Relaxed structures from a DFT study of As on Si's site at the coherent twin boundary on (111) in Si (Fd-3m)

They can include metastable forms and reference structures, such as a clean host or a free molecule. Learned potentials proposed many of the starting structures, and made any amorphous part.

A guest at one site (AsSi287, charge +1), relaxed in r2SCAN:
288
Lattice="11.5496 -6.6682 0 0 13.3363 0 0 0 37.7546" pbc="T T T"
Si 5.776 -3.335 2.337
Si 9.624 -3.333 2.335
Si 0 0 2.334
Si 3.851 0 2.335
Si 7.699 0 2.334
Si 1.925 3.336 2.335
Si 5.773 3.333 2.337
Si 9.623 3.333 2.335
Si 0 6.67 2.337
Si 3.85 6.668 2.334
Si 7.698 6.668 2.335
Si 1.925 10.001 2.335
Si 7.702 -4.447 3.122
Si 1.925 -1.111 3.115
Si 5.776 -1.112 3.12
Si 9.624 -1.11 3.12
Si 0 2.223 3.115
Si 3.847 2.222 3.122
Si 7.699 2.222 3.12
Si 1.925 5.558 3.12
Si 5.773 5.556 3.12
Si 9.624 5.557 3.115
Si 0 8.894 3.122
Si 3.851 8.89 3.12
Si 7.695 -4.443 5.481
Si 1.932 -1.116 5.473
Si 5.776 -1.112 5.476
Si 9.623 -1.109 5.476
Si 0 2.232 5.473
Si 3.853 2.225 5.481
Si 7.698 2.221 5.476
Si 1.925 5.559 5.476
Si 5.772 5.557 5.477
Si 9.616 5.552 5.473
Si 0 8.886 5.481
Si 3.851 8.889 5.476
Si 9.63 -5.56 6.247
Si 1.919 1.108 6.247
Si 0 11.121 6.247
Si 3.855 -2.226 6.262
Si 7.701 -2.221 6.265
Si 5.775 1.109 6.265
Si 9.622 1.112 6.265
Si 3.848 4.447 6.265
Si 7.694 4.442 6.262
Si 0 4.452 6.262
Si 1.927 7.78 6.265
Si 5.774 7.777 6.265
Si 9.57 -5.526 8.601
Si 3.857 -2.227 8.614
Si 7.696 -2.223 8.619
Si 1.978 1.142 8.601
Si 5.775 1.114 8.619
Si 9.625 1.109 8.619
Si 3.852 4.445 8.619
Si 7.692 4.441 8.615
Si -0.001 4.454 8.615
Si 1.923 7.777 8.619
Si 5.773 7.782 8.619
Si -0.001 11.051 8.601
Si 5.778 -3.336 9.419
Si 9.631 -3.317 9.425
As 0 0 9.414
Si 3.861 -0.014 9.425
Si 7.699 0 9.419
Si 5.771 3.332 9.42
Si 9.606 3.331 9.425
Si 1.918 3.351 9.425
Si 0 6.672 9.419
Si 3.849 6.668 9.419
Si 7.688 6.654 9.425
Si 1.943 9.999 9.425
Si 5.776 -3.335 11.794
Si 9.625 -3.324 11.798
Si 3.858 -0.005 11.798
Si 7.699 0 11.793
Si 1.924 3.344 11.798
Si 5.773 3.333 11.794
Si 9.616 3.33 11.798
Si 0 6.67 11.794
Si 3.849 6.668 11.793
Si 7.691 6.663 11.798
Si 1.933 9.998 11.798
Si 0 0 11.856
Si 9.606 -5.547 12.581
Si 3.854 -2.225 12.59
Si 7.696 -2.22 12.587
Si 1.942 1.121 12.581
Si 5.778 1.113 12.587
Si 9.623 1.107 12.587
Si 3.853 4.448 12.587
Si 7.695 4.443 12.59
Si -0.001 4.45 12.59
Si 1.925 7.775 12.587
Si 5.77 7.781 12.587
Si -0.001 11.093 12.581
Si 9.627 -5.558 14.942
Si 3.852 -2.224 14.944
Si 7.7 -2.222 14.941
Si 1.922 1.11 14.942
Si 5.775 1.111 14.941
Si 9.624 1.112 14.941
Si 0 4.448 14.944
Si 3.849 4.446 14.941
Si 7.697 4.444 14.944
Si 1.926 7.78 14.941
Si 5.774 7.779 14.941
Si 0 11.117 14.942
Si 7.699 -4.445 15.723
Si 1.927 -1.112 15.725
Si 5.775 -1.111 15.727
Si 9.624 -1.11 15.727
Si 0 2.225 15.725
Si 3.85 2.223 15.723
Si 7.699 2.222 15.727
Si 1.925 5.558 15.727
Si 5.773 5.557 15.727
Si 9.622 5.556 15.725
Si 0 8.891 15.723
Si 3.85 8.89 15.727
Si 7.701 -4.446 18.081
Si 1.925 -1.111 18.083
Si 5.775 -1.111 18.084
Si 9.624 -1.111 18.084
Si 0 2.223 18.083
Si 3.848 2.222 18.081
Si 7.699 2.223 18.084
Si 1.925 5.558 18.084
Si 5.774 5.557 18.084
Si 9.625 5.557 18.083
Si 0 8.893 18.081
Si 3.85 8.891 18.084
Si 5.776 -3.335 18.866
Si 9.625 -3.334 18.867
Si 0 0 18.867
Si 3.85 0 18.867
Si 7.699 0 18.868
Si 1.925 3.334 18.867
Si 5.773 3.334 18.866
Si 9.624 3.334 18.867
Si 0 6.669 18.866
Si 3.85 6.668 18.868
Si 7.699 6.668 18.867
Si 1.925 10.002 18.867
Si 5.776 -3.334 21.223
Si 9.625 -3.334 21.224
Si 0 0 21.224
Si 3.85 0 21.224
Si 7.7 0 21.225
Si 1.925 3.334 21.224
Si 5.774 3.334 21.223
Si 9.625 3.335 21.224
Si 0 6.669 21.223
Si 3.85 6.668 21.225
Si 7.7 6.668 21.224
Si 1.925 10.003 21.224
Si 9.625 -5.557 22.008
Si 3.85 -2.223 22.007
Si 7.7 -2.223 22.008
Si 1.925 1.111 22.008
Si 5.774 1.111 22.008
Si 9.625 1.112 22.008
Si 0 4.446 22.007
Si 3.849 4.445 22.008
Si 7.699 4.445 22.007
Si 1.925 7.78 22.008
Si 5.775 7.78 22.008
Si 0 11.114 22.008
Si 9.625 -5.557 24.365
Si 3.85 -2.223 24.365
Si 7.7 -2.223 24.365
Si 1.925 1.112 24.365
Si 5.775 1.112 24.365
Si 9.625 1.112 24.365
Si 0 4.446 24.365
Si 3.85 4.446 24.365
Si 7.7 4.446 24.365
Si 1.925 7.78 24.365
Si 5.775 7.78 24.365
Si 0 11.114 24.365
Si 7.7 -4.445 25.149
Si 1.925 -1.111 25.148
Si 5.775 -1.111 25.148
Si 9.625 -1.111 25.148
Si 0 2.223 25.148
Si 3.85 2.223 25.149
Si 7.7 2.223 25.148
Si 1.925 5.557 25.148
Si 5.775 5.557 25.148
Si 9.624 5.557 25.148
Si 0 8.891 25.148
Si 3.85 8.891 25.148
Si 7.7 -4.445 27.504
Si 1.925 -1.111 27.503
Si 5.775 -1.111 27.503
Si 9.625 -1.111 27.503
Si 0 2.223 27.503
Si 3.85 2.223 27.504
Si 7.7 2.223 27.503
Si 1.925 5.557 27.503
Si 5.775 5.557 27.503
Si 9.625 5.557 27.503
Si 0 8.891 27.504
Si 3.85 8.891 27.503
Si 5.775 -3.334 28.29
Si 9.625 -3.334 28.29
Si 0 0 28.29
Si 3.85 0 28.29
Si 7.7 0 28.29
Si 1.925 3.334 28.29
Si 5.775 3.334 28.29
Si 9.625 3.334 28.29
Si 0 6.668 28.29
Si 3.85 6.668 28.29
Si 7.7 6.668 28.29
Si 1.925 10.003 28.29
Si 5.775 -3.334 30.666
Si 9.625 -3.334 30.666
Si 0 0 30.667
Si 3.85 0 30.666
Si 7.7 0 30.666
Si 1.925 3.334 30.666
Si 5.775 3.334 30.666
Si 9.625 3.334 30.666
Si 0 6.668 30.666
Si 3.85 6.668 30.666
Si 7.7 6.668 30.666
Si 1.925 10.003 30.666
Si 7.7 -4.445 31.453
Si 1.925 -1.111 31.454
Si 5.775 -1.111 31.453
Si 9.625 -1.111 31.453
Si 0 2.223 31.454
Si 3.85 2.223 31.453
Si 7.7 2.223 31.453
Si 1.925 5.557 31.453
Si 5.775 5.557 31.453
Si 9.625 5.557 31.454
Si 0 8.891 31.453
Si 3.85 8.891 31.453
Si 7.7 -4.445 33.808
Si 1.925 -1.111 33.809
Si 5.775 -1.111 33.808
Si 9.625 -1.111 33.809
Si 0 2.223 33.809
Si 3.85 2.223 33.808
Si 7.7 2.223 33.809
Si 1.925 5.557 33.809
Si 5.775 5.557 33.808
Si 9.624 5.557 33.809
Si 0 8.891 33.808
Si 3.85 8.891 33.809
Si 9.625 -5.556 34.591
Si 3.85 -2.223 34.593
Si 7.7 -2.223 34.591
Si 1.925 1.112 34.591
Si 5.775 1.112 34.591
Si 9.625 1.112 34.592
Si 0 4.446 34.592
Si 3.85 4.446 34.592
Si 7.699 4.446 34.592
Si 1.925 7.78 34.592
Si 5.775 7.78 34.591
Si 0 11.114 34.591
Si 9.624 -5.557 36.948
Si 7.7 -2.223 36.948
Si 1.925 1.112 36.948
Si 5.775 1.111 36.948
Si 9.624 1.111 36.949
Si 0 4.446 36.95
Si 3.85 4.446 36.949
Si 1.925 7.78 36.949
Si 5.775 7.78 36.948
Si 0 11.113 36.948
Si 3.85 -2.223 36.95
Si 7.699 4.445 36.95
Si 5.776 -3.335 37.734
Si 9.624 -3.334 37.733
Si 0 0 37.731
Si 3.85 0 37.733
Si 7.7 0 37.732
Si 1.925 3.334 37.733
Si 5.773 3.334 37.734
Si 9.625 3.334 37.733
Si 0 6.67 37.734
Si 3.85 6.668 37.732
Si 7.7 6.668 37.733
Si 1.925 10.002 37.733

A guest at one site (AsSi287, charge +1), relaxed in r2SCAN:
288
Lattice="11.5496 -6.6682 0 0 13.3363 0 0 0 37.7546" pbc="T T T"
Si 9.624 -3.335 2.338
Si 3.852 -0.003 2.334
Si 7.701 -0.001 2.334
Si 1.925 3.335 2.334
Si 5.776 3.333 2.338
Si 9.624 3.332 2.334
Si 0 6.667 2.334
Si 3.85 6.667 2.334
Si 7.699 6.667 2.334
Si 11.548 6.666 2.334
Si 1.925 10 2.338
Si 5.775 10 2.334
Si 1.925 -1.109 3.117
Si 5.777 -1.114 3.118
Si 9.625 -1.112 3.121
Si 0.003 2.22 3.117
Si 3.847 2.22 3.117
Si 7.7 2.221 3.12
Si 1.925 5.557 3.118
Si 5.775 5.556 3.12
Si 9.623 5.555 3.118
Si -0.001 8.889 3.12
Si 3.851 8.889 3.12
Si 7.699 8.889 3.12
Si 11.531 -4.436 5.478
Si 5.778 -1.115 5.475
Si 9.62 -1.11 5.477
Si 3.867 2.232 5.478
Si 7.703 2.223 5.477
Si 11.548 2.217 5.477
Si 1.924 5.56 5.474
Si 5.778 5.558 5.477
Si 9.62 5.553 5.474
Si 3.85 8.885 5.477
Si 7.695 8.891 5.477
Si 1.924 12.202 5.478
Si 1.924 1.11 6.198
Si 7.7 -2.225 6.266
Si 5.782 1.106 6.261
Si 9.624 1.11 6.268
Si 7.698 4.443 6.266
Si 11.541 4.44 6.261
Si 0 4.453 6.261
Si 3.849 4.453 6.261
Si 1.924 7.78 6.266
Si 5.774 7.778 6.268
Si 9.617 7.774 6.261
Si 3.857 11.108 6.261
Si 9.613 -5.543 8.613
Si 7.695 -2.221 8.62
Si 11.53 -2.221 8.613
As 1.923 1.111 8.619
Si 5.784 1.125 8.613
Si 9.623 1.111 8.622
Si 3.867 4.447 8.613
Si 7.702 4.447 8.62
Si 1.924 7.774 8.62
Si 5.774 7.779 8.622
Si 0.006 11.096 8.613
Si 3.841 11.096 8.613
Si 5.775 -3.333 9.422
Si 9.616 -3.331 9.424
Si 3.899 -0.03 9.436
Si 7.698 -0.003 9.422
Si 5.781 3.338 9.424
Si 9.622 3.335 9.422
Si 1.924 3.392 9.436
Si 11.498 6.638 9.436
Si 0.001 6.668 9.422
Si 3.847 6.668 9.422
Si 7.7 6.665 9.421
Si 1.924 9.993 9.424
Si 11.548 -6.668 11.81
Si 5.775 -3.335 11.796
Si 9.621 -3.333 11.798
Si 3.85 0 11.81
Si 7.7 -0.001 11.796
Si 1.924 3.335 11.81
Si 5.777 3.336 11.798
Si 9.623 3.334 11.796
Si -0.001 6.669 11.796
Si 3.849 6.669 11.796
Si 7.698 6.668 11.796
Si 1.924 9.999 11.798
Si 9.618 -5.554 12.587
Si 7.697 -2.222 12.588
Si 11.543 -2.22 12.587
Si 1.924 1.111 12.587
Si 5.779 1.115 12.586
Si 9.623 1.111 12.586
Si 3.854 4.449 12.587
Si 7.701 4.447 12.587
Si 1.924 7.777 12.588
Si 5.774 7.779 12.586
Si -0.001 11.107 12.587
Si 3.849 11.107 12.586
Si 9.624 -5.556 14.943
Si 3.85 -2.221 14.942
Si 7.699 -2.222 14.942
Si 1.924 1.113 14.945
Si 5.774 1.112 14.942
Si 9.624 1.113 14.941
Si 0 4.447 14.943
Si 3.848 4.447 14.943
Si 7.698 4.447 14.942
Si 11.548 4.447 14.943
Si 1.924 7.781 14.942
Si 5.774 7.781 14.941
Si 7.698 -4.444 15.725
Si 11.547 -4.444 15.726
Si 1.924 -1.112 15.725
Si 5.774 -1.111 15.726
Si 9.623 -1.11 15.725
Si 3.85 2.224 15.725
Si 7.699 2.224 15.725
Si 11.548 2.224 15.725
Si 1.924 5.559 15.726
Si 5.774 5.558 15.725
Si 9.623 5.557 15.726
Si 3.849 8.892 15.725
Si 7.699 -4.444 18.082
Si 1.924 -1.109 18.083
Si 5.774 -1.11 18.083
Si 9.624 -1.11 18.082
Si 0 2.224 18.083
Si 3.849 2.224 18.083
Si 7.699 2.224 18.082
Si 1.924 5.559 18.083
Si 5.774 5.558 18.082
Si 9.624 5.558 18.083
Si -0.001 8.893 18.082
Si 3.849 8.893 18.082
Si 5.774 -3.333 18.866
Si 9.624 -3.332 18.866
Si -0.001 0.001 18.867
Si 3.849 0.002 18.867
Si 7.699 0.002 18.866
Si 1.924 3.336 18.867
Si 5.774 3.336 18.866
Si 9.624 3.336 18.867
Si -0.001 6.67 18.866
Si 3.849 6.67 18.866
Si 7.699 6.67 18.867
Si 1.924 10.004 18.866
Si 5.775 -3.332 21.224
Si 9.625 -3.333 21.224
Si 0 0.002 21.224
Si 3.85 0.002 21.224
Si 7.7 0.002 21.224
Si 1.925 3.336 21.224
Si 5.775 3.336 21.224
Si 9.624 3.336 21.224
Si 0 6.67 21.224
Si 3.85 6.67 21.224
Si 7.7 6.67 21.224
Si 1.925 10.004 21.224
Si 9.624 -5.555 22.008
Si 3.85 -2.221 22.008
Si 7.7 -2.221 22.008
Si 1.925 1.113 22.008
Si 5.775 1.113 22.008
Si 9.624 1.113 22.008
Si 0 4.447 22.008
Si 3.85 4.447 22.008
Si 7.699 4.447 22.008
Si 1.925 7.781 22.008
Si 5.775 7.781 22.008
Si 0 11.115 22.008
Si 9.625 -5.556 24.365
Si 3.85 -2.221 24.365
Si 7.7 -2.221 24.365
Si 1.925 1.113 24.365
Si 5.775 1.113 24.365
Si 9.625 1.113 24.365
Si 0 4.447 24.365
Si 3.85 4.447 24.365
Si 7.7 4.447 24.365
Si 1.925 7.781 24.365
Si 5.775 7.781 24.365
Si 0 11.115 24.365
Si 7.7 -4.444 25.148
Si 1.925 -1.11 25.148
Si 5.775 -1.11 25.148
Si 9.625 -1.11 25.148
Si 0 2.224 25.148
Si 3.85 2.224 25.148
Si 7.7 2.224 25.148
Si 1.925 5.558 25.148
Si 5.775 5.558 25.148
Si 9.625 5.558 25.148
Si 0 8.892 25.148
Si 3.85 8.892 25.148
Si 7.701 -4.445 27.503
Si 1.926 -1.111 27.503
Si 5.776 -1.111 27.503
Si 9.626 -1.111 27.503
Si 0.001 2.223 27.503
Si 3.851 2.223 27.503
Si 7.701 2.223 27.503
Si 1.926 5.558 27.503
Si 5.776 5.558 27.503
Si 9.626 5.558 27.503
Si 0.001 8.892 27.503
Si 3.851 8.892 27.503
Si 5.776 -3.333 28.29
Si 9.625 -3.334 28.29
Si 0.001 0.001 28.29
Si 3.851 0.001 28.29
Si 7.7 0.001 28.29
Si 1.926 3.335 28.29
Si 5.776 3.335 28.29
Si 9.625 3.335 28.29
Si 0.001 6.669 28.29
Si 3.851 6.669 28.29
Si 7.7 6.669 28.29
Si 1.926 10.003 28.29
Si 5.776 -3.334 30.666
Si 9.625 -3.334 30.666
Si 0.001 0 30.666
Si 3.851 0 30.666
Si 7.701 0 30.666
Si 1.926 3.334 30.666
Si 5.776 3.334 30.666
Si 9.625 3.334 30.666
Si 0.001 6.668 30.666
Si 3.851 6.668 30.666
Si 7.7 6.668 30.666
Si 1.926 10.002 30.666
Si 7.701 -4.446 31.453
Si 1.926 -1.111 31.453
Si 5.776 -1.112 31.454
Si 9.626 -1.112 31.453
Si 0.001 2.223 31.453
Si 3.851 2.223 31.453
Si 7.701 2.223 31.453
Si 1.926 5.557 31.454
Si 5.776 5.557 31.453
Si 9.625 5.557 31.454
Si 0.001 8.891 31.453
Si 3.851 8.891 31.453
Si 7.701 -4.446 33.808
Si 1.926 -1.112 33.808
Si 5.776 -1.112 33.809
Si 9.626 -1.112 33.808
Si 0.001 2.222 33.808
Si 3.851 2.222 33.808
Si 7.7 2.222 33.808
Si 1.926 5.556 33.809
Si 5.775 5.556 33.808
Si 9.625 5.556 33.809
Si 0.001 8.89 33.808
Si 3.851 8.89 33.808
Si 9.626 -5.558 34.591
Si 3.851 -2.223 34.591
Si 7.701 -2.224 34.592
Si 1.926 1.111 34.591
Si 5.776 1.111 34.591
Si 9.626 1.111 34.591
Si 0.001 4.445 34.591
Si 3.851 4.445 34.591
Si 7.7 4.444 34.592
Si 1.926 7.78 34.592
Si 5.776 7.779 34.591
Si 0.001 11.113 34.591
Si 9.625 -5.558 36.949
Si 3.851 -2.224 36.948
Si 7.701 -2.225 36.949
Si 1.926 1.11 36.948
Si 5.776 1.11 36.949
Si 9.625 1.11 36.948
Si 0 4.444 36.948
Si 3.851 4.444 36.949
Si 7.699 4.444 36.949
Si 1.926 7.779 36.949
Si 5.775 7.778 36.948
Si 0 11.112 36.948
Si 5.776 -3.336 37.732
Si 9.627 -3.336 37.734
Si 0.001 -0.001 37.731
Si 3.851 -0.001 37.731
Si 7.701 -0.001 37.732
Si 1.926 3.333 37.731
Si 5.774 3.332 37.734
Si 9.625 3.333 37.732
Si 0.001 6.667 37.732
Si 3.851 6.667 37.732
Si 7.7 6.667 37.732
Si 1.926 10.003 37.734

A guest at one site (AsSi287, charge +1), relaxed in r2SCAN:
288
Lattice="11.5496 -6.6682 0 0 13.3363 0 0 0 37.7546" pbc="T T T"
Si 9.62 -3.332 2.339
Si 3.858 -0.005 2.33
Si 7.701 0 2.334
Si 11.548 0.002 2.334
Si 1.925 3.343 2.33
Si 5.779 3.336 2.339
Si 9.623 3.332 2.334
Si 3.85 6.67 2.334
Si 7.697 6.668 2.334
Si 11.541 6.663 2.33
Si 1.925 9.998 2.339
Si 5.776 10 2.334
Si 1.925 -1.104 3.106
Si 5.78 -1.114 3.12
Si 9.626 -1.11 3.123
Si 0.006 2.219 3.105
Si 3.844 2.219 3.106
Si 7.7 2.22 3.123
Si 11.547 2.223 3.123
Si 1.925 5.563 3.12
Si 5.773 5.558 3.123
Si 9.619 5.554 3.12
Si 3.852 8.891 3.123
Si 7.699 8.888 3.123
Si 7.698 -4.444 5.478
Si 11.496 -4.415 5.461
Si 5.781 -1.116 5.475
Si 9.622 -1.112 5.478
Si 7.701 2.225 5.478
Si 3.903 2.253 5.461
Si 1.925 5.564 5.475
Si 5.777 5.556 5.478
Si 9.618 5.553 5.475
Si 0.001 8.888 5.478
Si 3.848 8.888 5.478
Si 1.925 12.164 5.461
Si 3.868 -2.226 6.282
Si 7.703 -2.225 6.275
As 1.925 1.111 6.273
Si 5.787 1.097 6.281
Si 9.625 1.111 6.275
Si 7.697 4.443 6.275
Si 11.532 4.442 6.281
Si 0.006 4.462 6.281
Si 3.844 4.462 6.281
Si 1.925 7.783 6.275
Si 5.775 7.779 6.275
Si 9.613 7.766 6.281
Si 9.617 -5.553 8.633
Si 7.698 -2.222 8.628
Si 11.541 -2.219 8.633
Si 5.782 1.116 8.633
Si 9.624 1.111 8.629
Si 3.857 4.449 8.633
Si 7.701 4.446 8.628
Si 1.925 7.777 8.628
Si 5.774 7.779 8.629
Si 0 11.104 8.633
Si 3.849 11.104 8.633
Si 1.925 1.111 8.693
Si 5.778 -3.337 9.422
Si 9.62 -3.332 9.423
Si 3.867 -0.011 9.419
Si 7.703 -0.002 9.422
Si 5.779 3.336 9.423
Si 9.621 3.332 9.422
Si 1.925 3.354 9.419
Si 0 6.672 9.422
Si 3.85 6.672 9.422
Si 7.696 6.666 9.422
Si 11.532 6.658 9.419
Si 1.925 9.997 9.424
Si 5.775 -3.335 11.797
Si 9.623 -3.334 11.798
Si 0.001 0 11.799
Si 3.848 0 11.799
Si 7.7 -0.001 11.797
Si 1.925 3.332 11.799
Si 5.776 3.334 11.798
Si 9.624 3.333 11.797
Si 0 6.668 11.797
Si 3.85 6.668 11.797
Si 7.699 6.667 11.797
Si 1.925 10 11.799
Si 9.623 -5.557 12.584
Si 7.698 -2.223 12.586
Si 11.548 -2.223 12.584
Si 1.925 1.111 12.587
Si 5.776 1.111 12.584
Si 9.624 1.111 12.586
Si 3.851 4.445 12.584
Si 7.7 4.445 12.586
Si 1.925 7.778 12.586
Si 5.774 7.779 12.586
Si 0 11.112 12.584
Si 3.85 11.112 12.584
Si 9.625 -5.558 14.94
Si 3.85 -2.222 14.94
Si 7.7 -2.223 14.941
Si 1.925 1.111 14.943
Si 5.774 1.11 14.94
Si 9.625 1.111 14.941
Si 0.001 4.445 14.94
Si 3.849 4.445 14.94
Si 7.7 4.445 14.941
Si 1.925 7.779 14.941
Si 5.775 7.779 14.941
Si 0 11.114 14.94
Si 7.7 -4.446 15.723
Si 1.925 -1.112 15.724
Si 5.775 -1.112 15.724
Si 9.625 -1.112 15.723
Si -0.001 2.223 15.724
Si 3.85 2.222 15.724
Si 7.699 2.222 15.724
Si 1.925 5.557 15.724
Si 5.774 5.556 15.723
Si 9.624 5.556 15.724
Si 0 8.891 15.724
Si 3.85 8.891 15.723
Si 7.7 -4.446 18.081
Si 1.925 -1.112 18.081
Si 5.775 -1.112 18.081
Si 9.625 -1.112 18.081
Si 0 2.222 18.081
Si 3.85 2.222 18.081
Si 7.7 2.222 18.081
Si 1.925 5.556 18.081
Si 5.775 5.556 18.081
Si 9.625 5.556 18.081
Si 0 8.891 18.081
Si 3.85 8.891 18.081
Si 5.775 -3.335 18.865
Si 9.625 -3.335 18.865
Si 0 0 18.865
Si 3.85 0 18.865
Si 7.7 -0.001 18.865
Si 1.925 3.334 18.865
Si 5.775 3.334 18.865
Si 9.624 3.334 18.865
Si 0 6.668 18.865
Si 3.85 6.668 18.865
Si 7.699 6.668 18.865
Si 1.925 10.002 18.865
Si 5.775 -3.334 21.222
Si 9.625 -3.334 21.222
Si 0 0 21.222
Si 3.85 0 21.222
Si 7.7 0 21.222
Si 1.925 3.334 21.222
Si 5.775 3.334 21.222
Si 9.625 3.334 21.222
Si 0 6.668 21.222
Si 3.85 6.668 21.222
Si 7.7 6.668 21.222
Si 1.925 10.002 21.222
Si 9.625 -5.557 22.006
Si 3.85 -2.223 22.006
Si 7.7 -2.223 22.006
Si 1.925 1.111 22.006
Si 5.775 1.111 22.006
Si 9.625 1.111 22.006
Si 0 4.445 22.006
Si 3.85 4.445 22.006
Si 7.7 4.445 22.006
Si 1.925 7.779 22.006
Si 5.775 7.779 22.006
Si 0 11.113 22.006
Si 9.625 -5.557 24.363
Si 3.85 -2.223 24.363
Si 7.7 -2.223 24.363
Si 1.925 1.111 24.363
Si 5.775 1.111 24.363
Si 9.625 1.111 24.363
Si 0 4.445 24.363
Si 3.85 4.445 24.363
Si 7.7 4.445 24.363
Si 1.925 7.779 24.363
Si 5.775 7.779 24.363
Si 0 11.113 24.363
Si 7.7 -4.446 25.147
Si 1.925 -1.112 25.147
Si 5.775 -1.112 25.147
Si 9.625 -1.112 25.147
Si 0 2.222 25.147
Si 3.85 2.222 25.147
Si 7.7 2.222 25.147
Si 1.925 5.557 25.147
Si 5.775 5.557 25.147
Si 9.625 5.557 25.147
Si 0 8.891 25.147
Si 3.85 8.891 25.147
Si 7.7 -4.445 27.502
Si 1.925 -1.111 27.502
Si 5.775 -1.111 27.502
Si 9.625 -1.111 27.502
Si 0 2.223 27.502
Si 3.85 2.223 27.502
Si 7.7 2.223 27.502
Si 1.925 5.557 27.502
Si 5.775 5.557 27.502
Si 9.625 5.557 27.502
Si 0 8.891 27.502
Si 3.85 8.891 27.502
Si 5.775 -3.334 28.289
Si 9.625 -3.334 28.289
Si 0 0 28.289
Si 3.85 0 28.289
Si 7.7 0 28.289
Si 1.925 3.334 28.289
Si 5.775 3.334 28.289
Si 9.625 3.334 28.289
Si 0 6.668 28.289
Si 3.85 6.668 28.289
Si 7.7 6.668 28.289
Si 1.925 10.002 28.289
Si 5.775 -3.334 30.665
Si 9.625 -3.334 30.665
Si 0 0 30.665
Si 3.85 0 30.665
Si 7.7 0 30.665
Si 1.925 3.334 30.665
Si 5.775 3.334 30.664
Si 9.625 3.334 30.665
Si 0 6.668 30.665
Si 3.85 6.668 30.665
Si 7.7 6.668 30.665
Si 1.925 10.002 30.665
Si 7.7 -4.445 31.452
Si 1.925 -1.111 31.452
Si 5.775 -1.111 31.452
Si 9.625 -1.111 31.452
Si 0 2.223 31.451
Si 3.85 2.223 31.452
Si 7.7 2.223 31.452
Si 1.925 5.557 31.453
Si 5.775 5.557 31.452
Si 9.625 5.557 31.453
Si 0 8.891 31.452
Si 3.85 8.891 31.452
Si 7.7 -4.446 33.807
Si 1.925 -1.112 33.807
Si 5.775 -1.112 33.808
Si 9.624 -1.111 33.807
Si 0 2.223 33.806
Si 3.85 2.223 33.807
Si 7.7 2.223 33.807
Si 1.925 5.558 33.808
Si 5.775 5.557 33.807
Si 9.624 5.556 33.808
Si 0 8.891 33.807
Si 3.85 8.891 33.807
Si 9.625 -5.557 34.59
Si 3.85 -2.223 34.59
Si 7.701 -2.223 34.591
Si 1.925 1.111 34.589
Si 5.775 1.111 34.59
Si 9.625 1.111 34.59
Si 0 4.446 34.59
Si 3.85 4.446 34.59
Si 7.699 4.445 34.591
Si 1.925 7.781 34.591
Si 5.775 7.78 34.59
Si 0 11.113 34.59
Si 9.623 -5.557 36.947
Si 3.85 -2.224 36.947
Si 7.701 -2.224 36.949
Si 1.925 1.111 36.946
Si 5.776 1.111 36.947
Si 9.624 1.111 36.946
Si -0.001 4.447 36.947
Si 3.85 4.447 36.947
Si 7.698 4.444 36.949
Si 11.548 4.444 36.947
Si 1.925 7.781 36.949
Si 5.774 7.779 36.946
Si 5.776 -3.335 37.732
Si 9.627 -3.335 37.734
Si 0 0 37.727
Si 3.85 0 37.727
Si 7.701 -0.001 37.732
Si 1.925 3.334 37.727
Si 5.772 3.333 37.734
Si 9.624 3.333 37.732
Si 0 6.669 37.732
Si 3.85 6.669 37.732
Si 7.699 6.668 37.732
Si 1.925 10.005 37.734
